Relaxed crystal structures

GdAu2 (I4/mmm), relaxed in r2SCAN:
{"group": "I4/mmm", "cell": {"a": 3.761, "c": 9.09}, "sites": [["Gd", "2a", 0, 0, 0], ["Au", "4e", 0, 0, 0.3344]]}

GdAg2 (Imma), relaxed in r2SCAN:
{"group": "Imma", "cell": {"a": 4.763, "b": 6.872, "c": 8.154}, "sites": [["Gd", "4e", 0, 0.25, 0.0312], ["Ag", "8h", 0, 0.0365, 0.6658]]}

GdBi2 (C2/m), relaxed in r2SCAN:
{"group": "C2/m", "cell": {"a": 17.539, "b": 4.475, "c": 4.642, "beta": 93.92}, "sites": [["Gd", "4i", 0.1034, 0, 0.2349], ["Bi", "4i", 0.4297, 0, 0.2814], ["Bi", "4i", 0.7502, 0, 0.2479]]}

GdBi2 (P4/nmm), relaxed in r2SCAN:
{"group": "P4/nmm", "origin": 2, "cell": {"a": 4.511, "c": 9.137}, "sites": [["Gd", "2c", 0.25, 0.25, 0.2871], ["Bi", "2c", 0.25, 0.25, 0.6479], ["Bi", "2a", 0.75, 0.25, 0]]}

GdAu2 (P6/mmm), relaxed in r2SCAN:
{"group": "P6/mmm", "cell": {"a": 4.703, "c": 3.447}, "sites": [["Gd", "1a", 0, 0, 0], ["Au", "2d", "1/3", "2/3", 0.5]]}

GdPt2 (Imma), relaxed in r2SCAN:
{"group": "Imma", "cell": {"a": 4.172, "b": 7.128, "c": 8.224}, "sites": [["Gd", "4e", 0, 0.25, 0.0507], ["Pt", "8h", 0, 0.0379, 0.6546]]}

GdAu2 (Cmcm), relaxed in r2SCAN:
{"group": "Cmcm", "cell": {"a": 4.565, "b": 9.648, "c": 5.93}, "sites": [["Gd", "4c", 0, 0.3103, 0.25], ["Au", "4c", 0, 0.6205, 0.25], ["Au", "4a", 0, 0, 0]]}
